Relaxed structures: P4/mmm NbRu(111) on I41/amd TaBO4(110)

4 cells of NbRu(111) on 3 of TaBO4(110), with [1-10] along [1-10]; the film is strained by +2.3% and +2.1% in the plane and −2.9% along its normal. The learned potential PET-MAD placed the film on the substrate, for up to three pairs of terminations. DFT then relaxed up to 6 Å on each side of the interface, with the rest of the substrate held and the rest of the film rigid, and the same atoms of each slab alone.

The interface (24 B, 28 Nb, 96 O, 28 Ru and 24 Ta atoms), relaxed in r2SCAN+rVV10:
200
Lattice="-7.4377 4.6516 0 -0.6449 -9.3033 0 0 0 43.2" pbc="T T F"
O -1.923 -8.261 6.871
O -1.613 -5.7 6.859
O -4.187 -3.609 6.871
O -3.877 -1.049 6.859
O -6.452 1.042 6.871
O -6.142 3.603 6.859
B -1.776 -6.979 7.598
B -4.04 -2.327 7.598
B -6.305 2.325 7.598
Ta -5.496 -4.651 7.854
Ta -0.323 -4.651 7.854
Ta -2.587 0 7.854
O -3.018 -7.254 8.484
O -0.546 -6.693 8.499
O -5.282 -2.603 8.484
O -2.81 -2.042 8.499
O -7.547 2.049 8.484
O -5.074 2.61 8.499
O -4.102 -5.023 9.202
O -6.894 -4.276 9.195
O -1.72 -4.276 9.195
O -6.367 -0.372 9.202
O -1.193 -0.372 9.202
O -3.985 0.375 9.195
Ta -4.363 -6.976 9.95
B -2.91 -4.65 9.986
Ta -6.627 -2.324 9.95
Ta -1.454 -2.324 9.95
B -5.174 0.002 9.986
B -0.001 0.001 9.986
O -0.792 -8.08 10.758
O -2.757 -5.876 10.752
O -3.057 -3.428 10.758
O -5.021 -1.224 10.752
O -5.321 1.224 10.758
O -7.285 3.428 10.752
O -5.344 -5.878 11.367
O -5.646 -3.426 11.364
O -0.473 -3.426 11.364
O -7.608 -1.226 11.367
O -2.434 -1.226 11.367
O -2.737 1.226 11.364
Ta -1.777 -6.977 12.152
B -5.496 -4.652 12.152
B -0.322 -4.652 12.152
Ta -4.041 -2.326 12.152
B -2.587 0 12.152
Ta -6.306 2.326 12.152
O -6.671 -5.05 12.937
O -1.498 -5.05 12.937
O -4.321 -4.253 12.937
O -3.762 -0.398 12.937
O -6.585 0.398 12.937
O -1.411 0.398 12.937
O -3.188 -6.579 13.56
O -7.803 -2.724 13.56
O -2.63 -2.724 13.56
O -5.453 -1.927 13.56
O -0.279 -1.927 13.56
O -4.894 1.927 13.56
Ta -2.909 -4.652 14.345
B -6.628 -2.326 14.345
B -1.455 -2.326 14.345
Ta -5.173 0 14.345
Ta 0 0 14.345
B -3.719 2.326 14.345
O -4.52 -5.746 15.13
O -6.472 -3.557 15.13
O -1.298 -3.557 15.13
O -6.784 -1.095 15.13
O -1.611 -1.095 15.13
O -3.563 1.095 15.13
O -1.621 -8.209 15.753
O -1.933 -5.746 15.753
O -3.885 -3.557 15.753
O -4.198 -1.095 15.753
O -6.149 1.095 15.753
O -6.462 3.557 15.753
B -1.777 -6.977 16.538
Ta -5.496 -4.652 16.538
Ta -0.322 -4.652 16.538
B -4.041 -2.326 16.538
Ta -2.587 0 16.538
B -6.306 2.326 16.538
O -2.952 -7.376 17.323
O -0.602 -6.579 17.323
O -5.217 -2.724 17.323
O -2.866 -1.927 17.323
O -7.481 1.928 17.323
O -5.13 2.724 17.323
O -4.085 -5.05 17.946
O -6.907 -4.253 17.946
O -1.734 -4.253 17.946
O -6.349 -0.398 17.946
O -1.175 -0.398 17.946
O -3.998 0.398 17.946
B -2.909 -4.652 18.731
Ta -6.628 -2.326 18.731
Ta -1.455 -2.326 18.731
B -5.173 0 18.731
B 0 0 18.731
Ta -3.719 2.326 18.731
O -0.808 -8.082 19.525
O -2.752 -5.883 19.521
O -3.065 -3.422 19.523
O -5.015 -1.23 19.505
O -5.331 1.236 19.499
O -7.278 3.427 19.522
O -5.32 -5.875 20.149
O -0.489 -3.421 20.132
O -7.598 -1.243 20.117
O -5.656 -3.424 20.152
O -2.424 -1.22 20.154
O -2.752 1.236 20.169
Ta -1.787 -6.993 20.929
B -5.478 -4.647 20.944
Ta -4.05 -2.296 20.927
B -7.735 -0.012 20.893
Ta -6.295 2.315 20.917
B -2.614 -0.001 20.96
O -1.441 -5.093 21.694
O -3.783 -0.409 21.712
O -6.585 0.406 21.662
O -6.611 -5.079 21.756
O -4.34 -4.22 21.766
O -1.456 0.412 21.78
O -7.805 -2.757 22.332
O -5.476 -1.885 22.293
O -4.873 1.856 22.268
O -3.191 -6.552 22.423
O -2.622 -2.662 22.369
O -0.245 -1.917 22.375
Ta -2.824 -4.565 23.027
Ta -8.046 -4.653 23.078
B -6.639 -2.255 23.082
B -3.746 2.266 23.088
B -1.419 -2.332 23.166
Ta -5.253 -0.012 23.153
O -6.904 -1.039 23.83
O -1.191 -3.596 23.854
O -6.308 -3.417 23.937
O -3.622 0.945 23.931
O -1.621 -1.126 23.997
O -4.811 -6.104 24.07
Ru -3.473 -0.891 25.173
Ru -3.548 -5.077 25.334
Ru -6.816 1.786 25.267
Ru -7.778 -3.061 25.365
Nb -0.95 -5.074 25.562
Nb -4.879 -2.94 25.598
Nb -4.369 1.815 25.686
Nb -0.762 -0.565 25.884
Ru -5.934 -0.644 26.825
Ru -6.234 -5.276 26.923
Ru -2.264 -2.991 26.884
Ru -2.613 -7.524 26.982
Nb -3.369 -0.574 27.65
Nb -7.024 1.717 27.651
Nb -3.628 -5.258 27.787
Nb -7.395 -2.879 27.751
Ru -1.011 -5.173 28.536
Ru -4.838 -2.97 28.481
Ru -0.829 -0.738 28.52
Ru -4.514 1.692 28.556
Nb -5.839 -0.546 29.438
Nb -2.444 -7.52 29.48
Nb -6.252 -5.18 29.476
Nb -2.203 -2.84 29.458
Ru -3.542 -5.056 30.325
Ru -7.261 -2.73 30.325
Ru -3.219 -0.405 30.325
Ru -6.938 1.921 30.325
Nb -0.903 -4.973 31.207
Nb -4.622 -2.647 31.207
Nb -0.58 -0.321 31.207
Nb -4.299 2.005 31.207
Ru -2.302 -7.211 32.187
Ru -6.021 -4.885 32.187
Ru -1.979 -2.559 32.187
Ru -5.698 -0.234 32.187
Nb -3.446 -4.902 32.992
Nb -7.165 -2.577 32.992
Nb -3.124 -0.251 32.992
Nb -6.843 2.075 32.992
Ru -0.836 -4.868 33.877
Ru -4.554 -2.542 33.877
Ru -0.513 -0.216 33.877
Ru -4.232 2.11 33.877
Nb -2.298 -7.206 34.946
Nb -6.017 -4.88 34.946
Nb -1.976 -2.554 34.946
Nb -5.695 -0.229 34.946
Ru -3.431 -4.875 35.545
Ru -7.15 -2.55 35.545
Ru -3.108 -0.224 35.545
Ru -6.827 2.102 35.545
Nb -0.859 -4.912 36.32
Nb -4.577 -2.586 36.32
Nb -0.536 -0.26 36.32
Nb -4.255 2.066 36.32

The strained slab of P4/mmm NbRu(111) alone (28 Nb and 28 Ru atoms), relaxed in r2SCAN+rVV10:
56
Lattice="-7.4377 4.6516 0 -0.6449 -9.3033 0 0 0 25.6" pbc="T T F"
Ru -3.598 -1.014 7.349
Ru -7.317 1.312 7.349
Ru -3.92 -5.667 7.35
Ru -7.639 -3.34 7.35
Nb -1.275 -5.572 7.849
Nb -4.994 -3.247 7.849
Nb -0.953 -0.92 7.849
Nb -4.672 1.406 7.849
Ru -2.477 -3.345 8.761
Ru -6.195 -1.019 8.761
Ru -2.152 1.311 8.759
Ru -5.87 3.637 8.759
Nb -3.88 -5.587 9.665
Nb -7.599 -3.26 9.665
Nb -3.556 -0.934 9.664
Nb -7.275 1.393 9.664
Ru -1.302 -5.607 10.46
Ru -5.021 -3.283 10.459
Ru -0.979 -0.956 10.456
Ru -4.698 1.369 10.455
Nb -2.341 -3.125 11.45
Nb -2.665 -7.779 11.45
Nb -6.384 -5.454 11.45
Nb -6.06 -0.8 11.45
Ru -3.673 -5.269 12.314
Ru -7.392 -2.943 12.314
Ru -3.351 -0.617 12.314
Ru -7.07 1.709 12.314
Nb -1.034 -5.185 13.196
Nb -4.753 -2.859 13.196
Nb -0.712 -0.534 13.196
Nb -4.431 1.792 13.196
Ru -2.433 -7.424 14.177
Ru -6.152 -5.098 14.177
Ru -2.111 -2.772 14.177
Ru -5.83 -0.446 14.177
Nb -3.578 -5.115 14.981
Nb -7.297 -2.789 14.981
Nb -3.255 -0.463 14.981
Nb -6.974 1.863 14.981
Ru -0.967 -5.08 15.866
Ru -4.686 -2.754 15.866
Ru -0.645 -0.429 15.866
Ru -4.364 1.897 15.866
Nb -2.43 -7.418 16.936
Nb -6.149 -5.093 16.936
Nb -2.107 -2.767 16.936
Nb -5.826 -0.441 16.936
Ru -3.562 -5.088 17.534
Ru -7.281 -2.762 17.534
Ru -3.24 -0.436 17.534
Ru -6.959 1.89 17.534
Nb -0.99 -5.124 18.309
Nb -4.709 -2.798 18.309
Nb -0.668 -0.472 18.309
Nb -4.387 1.853 18.309

The interface (24 B, 28 Nb, 96 O, 28 Ru and 24 Ta atoms), relaxed in r2SCAN+rVV10:
200
Lattice="-7.4377 4.6516 0 -0.6449 -9.3033 0 0 0 43.2" pbc="T T F"
O -1.923 -8.261 6.662
O -1.613 -5.7 6.651
O -4.187 -3.609 6.662
O -3.877 -1.049 6.651
O -6.452 1.042 6.662
O -6.142 3.603 6.651
B -1.776 -6.979 7.389
B -4.04 -2.327 7.389
B -6.305 2.325 7.389
Ta -5.496 -4.651 7.645
Ta -0.323 -4.651 7.645
Ta -2.587 0 7.645
O -3.018 -7.254 8.276
O -0.546 -6.693 8.29
O -5.282 -2.603 8.276
O -2.81 -2.042 8.29
O -7.547 2.049 8.276
O -5.074 2.61 8.29
O -4.102 -5.023 8.993
O -6.894 -4.276 8.987
O -1.72 -4.276 8.987
O -6.367 -0.372 8.993
O -1.193 -0.372 8.993
O -3.985 0.375 8.987
Ta -4.363 -6.976 9.742
Ta -6.627 -2.324 9.742
Ta -1.454 -2.324 9.742
B -2.91 -4.65 9.778
B -5.174 0.002 9.778
B -0.001 0.001 9.778
O -2.757 -5.876 10.544
O -5.021 -1.224 10.544
O -7.285 3.428 10.544
O -0.792 -8.08 10.55
O -3.057 -3.428 10.55
O -5.321 1.224 10.55
O -5.344 -5.878 11.158
O -5.646 -3.426 11.156
O -0.473 -3.426 11.156
O -7.608 -1.226 11.158
O -2.434 -1.226 11.158
O -2.737 1.226 11.156
Ta -1.777 -6.977 11.943
B -5.496 -4.652 11.943
B -0.322 -4.652 11.943
Ta -4.041 -2.326 11.943
B -2.587 0 11.943
Ta -6.306 2.326 11.943
O -6.671 -5.05 12.728
O -1.498 -5.05 12.728
O -4.321 -4.253 12.728
O -3.762 -0.398 12.728
O -6.585 0.398 12.728
O -1.411 0.398 12.728
O -3.188 -6.579 13.351
O -7.803 -2.724 13.351
O -2.63 -2.724 13.351
O -5.453 -1.927 13.351
O -0.279 -1.927 13.351
O -4.894 1.927 13.351
Ta -2.909 -4.652 14.136
B -6.628 -2.326 14.136
B -1.455 -2.326 14.136
Ta -5.173 0 14.136
Ta 0 0 14.136
B -3.719 2.326 14.136
O -4.52 -5.746 14.922
O -6.472 -3.557 14.922
O -1.298 -3.557 14.922
O -6.784 -1.095 14.922
O -1.611 -1.095 14.922
O -3.563 1.095 14.922
O -1.621 -8.209 15.544
O -1.933 -5.746 15.544
O -3.885 -3.557 15.544
O -4.198 -1.095 15.544
O -6.149 1.095 15.544
O -6.462 3.557 15.544
B -1.777 -6.977 16.329
Ta -5.496 -4.652 16.329
Ta -0.322 -4.652 16.329
B -4.041 -2.326 16.329
Ta -2.587 0 16.329
B -6.306 2.326 16.329
O -2.952 -7.376 17.115
O -0.602 -6.579 17.115
O -5.217 -2.724 17.115
O -2.866 -1.927 17.115
O -7.481 1.928 17.115
O -5.13 2.724 17.115
O -4.085 -5.05 17.737
O -6.907 -4.253 17.737
O -1.734 -4.253 17.737
O -6.349 -0.398 17.737
O -1.175 -0.398 17.737
O -3.998 0.398 17.737
B -2.909 -4.652 18.523
Ta -6.628 -2.326 18.523
Ta -1.455 -2.326 18.523
B -5.173 0 18.523
B 0 0 18.523
Ta -3.719 2.326 18.523
O -0.805 -8.078 19.312
O -2.755 -5.878 19.309
O -3.065 -3.415 19.299
O -5.015 -1.225 19.313
O -5.33 1.225 19.303
O -7.282 3.425 19.307
O -5.33 -5.878 19.923
O -5.662 -3.416 19.941
O -0.483 -3.429 19.926
O -7.598 -1.238 19.939
O -2.429 -1.224 19.945
O -2.761 1.232 19.954
Ta -1.789 -6.977 20.722
B -5.482 -4.651 20.712
B -0.327 -4.659 20.723
Ta -4.032 -2.321 20.719
B -2.591 0.003 20.744
Ta -6.303 2.316 20.695
O -6.639 -5.077 21.51
O -1.483 -5.061 21.507
O -4.3 -4.233 21.473
O -3.742 -0.412 21.549
O -6.607 0.409 21.517
O -1.444 0.405 21.538
O -0.223 -1.973 22.148
O -5.427 -1.918 22.148
O -4.936 1.933 22.121
O -3.161 -6.601 22.183
O -7.857 -2.719 22.152
O -2.624 -2.719 22.155
B -4.413 -6.917 22.92
Ta -2.918 -4.656 22.893
B -6.65 -2.311 22.904
B -1.426 -2.342 22.924
Ta -5.18 -0.001 22.887
Ta -7.416 4.638 22.857
O -4.571 -5.636 23.593
O -6.464 -3.547 23.628
O -6.82 -1.082 23.66
O -1.5 -1.143 23.729
O -3.685 1.167 23.734
O -1.324 -3.606 23.758
Nb -5.086 -4.147 25.01
Nb -0.482 -4.985 25.276
Ru -2.679 -3.545 25.459
Nb -0.538 -1.161 25.581
Nb -4.116 0.792 25.68
Ru -5.505 -1.439 26.095
Ru -2.094 -8.145 26.309
Ru -5.904 -5.929 26.441
Nb -3.062 -5.702 26.842
Nb -7.038 -3.39 26.962
Nb -6.582 1.161 27.046
Nb -2.91 -1.274 27.082
Ru -4.438 -3.632 27.725
Ru -0.484 -5.696 27.945
Ru -0.2 -1.073 28.149
Ru -3.838 1.419 28.134
Nb -1.73 -3.274 28.543
Nb -5.207 -1.043 28.619
Nb -1.914 -7.954 28.79
Nb -5.666 -5.628 28.908
Ru -3.015 -5.576 29.641
Ru -6.719 -3.216 29.694
Ru -6.517 1.233 29.725
Ru -2.638 -0.834 29.792
Nb -0.417 -5.564 30.588
Nb -4.136 -3.238 30.588
Nb -0.094 -0.912 30.588
Nb -3.813 1.414 30.588
Ru -1.819 -7.806 31.47
Ru -5.538 -5.48 31.47
Ru -1.497 -3.154 31.47
Ru -5.215 -0.829 31.47
Nb -2.936 -5.455 32.318
Nb -6.655 -3.129 32.318
Nb -2.613 -0.803 32.318
Nb -6.332 1.522 32.318
Ru -4.046 -3.096 33.306
Ru -7.765 -0.77 33.306
Ru -3.724 1.556 33.306
Ru -7.443 3.881 33.306
Nb -1.792 -7.76 34.17
Nb -5.511 -5.435 34.17
Nb -1.47 -3.109 34.17
Nb -5.188 -0.783 34.17
Ru -2.903 -5.407 34.935
Ru -6.622 -3.082 34.935
Ru -2.581 -0.756 34.935
Ru -6.3 1.57 34.935
Nb -4.069 -3.123 35.967
Nb -7.788 -0.798 35.967
Nb -3.746 1.528 35.967
Nb -7.465 3.854 35.967
Ru -1.783 -7.757 36.511
Ru -5.502 -5.431 36.511
Ru -1.461 -3.105 36.511
Ru -5.18 -0.779 36.511

The strained slab of P4/mmm NbRu(111) alone (28 Nb and 28 Ru atoms), relaxed in r2SCAN+rVV10:
56
Lattice="-7.4377 4.6516 0 -0.6449 -9.3033 0 0 0 25.6" pbc="T T F"
Nb -0.565 -5.807 7.236
Nb -4.305 -3.461 7.238
Nb -3.942 1.275 7.256
Nb -0.226 -1.086 7.361
Ru -1.824 -3.653 7.968
Ru -5.465 -1.208 8.019
Ru -1.996 -8.036 8.132
Ru -5.679 -5.719 8.13
Nb -2.758 -1.154 8.53
Nb -6.617 1.256 8.527
Nb -6.856 -3.419 8.815
Nb -3.185 -5.833 8.871
Ru -4.066 1.024 9.637
Ru -0.551 -5.752 9.721
Ru -4.266 -3.446 9.724
Ru -0.105 -0.918 9.807
Nb -1.547 -3.22 10.451
Nb -5.369 -1.06 10.576
Nb -2.141 -8.016 10.753
Nb -5.596 -5.842 10.753
Ru -2.845 -1.108 11.309
Ru -6.514 1.189 11.32
Ru -6.766 -3.282 11.491
Ru -2.903 -5.385 11.572
Nb -0.38 -5.48 12.413
Nb -4.099 -3.154 12.413
Nb -0.057 -0.828 12.413
Nb -3.776 1.498 12.413
Ru -1.782 -7.722 13.295
Ru -5.501 -5.397 13.295
Ru -1.46 -3.071 13.295
Ru -5.179 -0.745 13.295
Nb -2.899 -5.371 14.143
Nb -6.618 -3.046 14.143
Nb -2.576 -0.72 14.143
Nb -6.295 1.606 14.143
Ru -4.01 -3.012 15.131
Ru -7.728 -0.686 15.131
Ru -3.687 1.639 15.131
Ru -7.406 3.965 15.131
Nb -1.755 -7.677 15.996
Nb -5.474 -5.351 15.996
Nb -1.433 -3.025 15.996
Nb -5.151 -0.699 15.996
Ru -2.866 -5.324 16.761
Ru -6.585 -2.998 16.761
Ru -2.544 -0.672 16.761
Ru -6.263 1.654 16.761
Nb -4.032 -3.04 17.792
Nb -7.751 -0.714 17.792
Nb -3.71 1.612 17.792
Nb -7.428 3.938 17.792
Ru -1.746 -7.673 18.337
Ru -5.465 -5.347 18.337
Ru -1.424 -3.021 18.337
Ru -5.143 -0.696 18.337
